Trigonal In2S2Te from first principles

This crystal was derived from Bi2S2Te (R3m; itself a constructed crystal) by replacing Bi by In.

Structure relaxed by rev-vdW-DF2 in the program VASP. Relaxed separately: r2SCAN+D3(BJ) (VASP) and optPBE-vdW (VASP).

Computing times, on virtual CPUs of a shared AMD EPYC server
Method | k-points | One run
rev-vdW-DF2 (VASP) | 11×11×11 | 3 min on 2 CPUs
optPBE-vdW (VASP) | 11×11×11 | 4.6 min on 2 CPUs
r2SCAN+D3(BJ) (VASP) | 11×11×11 | 2.4 min on 6 CPUs
HSE06+D3(BJ) (VASP) | 6×6×6 | 32 min on 16 CPUs
One run is the wall time to compute the 5-atom cell from scratch, at fixed geometry with those k-points, plus any analysis of its bands, orbitals and charges, which differs between methods.

A machine-learned potential finds that this structure, once disturbed, distorts and gains at least 20 meV per atom. The formation energy's elemental references include the S8 molecule. optPBE-vdW is a nonlocal van der Waals functional whose exchange was fitted to molecular dimers. The density of states is a broadened average over interpolated bands, and can be 20% or more from the value at the Fermi level itself.

Property | Method and value
Formation energy (eV/atom) | rev-vdW-DF2 gives −0.458, r2SCAN+D3(BJ) gives −0.591, optPBE-vdW gives −0.464
Volume per atom (Å³) | rev-vdW-DF2 gives 25.25, r2SCAN+D3(BJ) gives 25.21, optPBE-vdW gives 26.51
Bulk modulus (GPa) | rev-vdW-DF2 gives 34
Density of states at E_F (states/eV per atom) | rev-vdW-DF2 gives 0.28, r2SCAN+D3(BJ) gives 0.23, optPBE-vdW gives 0.29
Shear modulus (GPa) | rev-vdW-DF2 gives 12
Highest phonon at Γ (cm⁻¹) | rev-vdW-DF2 gives 254

It has no band gap in rev-vdW-DF2.

At 0 K, rev-vdW-DF2 finds no imaginary vibration at the zone centre.

Trigonal, R3m (No. 160, hexagonal axes), with a = 3.911 Å, c = 28.584 Å
S 3a (0, 0, 0.3917), 3a (0, 0, 0.1637)
Te 3a (0, 0, 0.6038)
In 3a (0, 0, 0.9999), 3a (0, 0, 0.7878)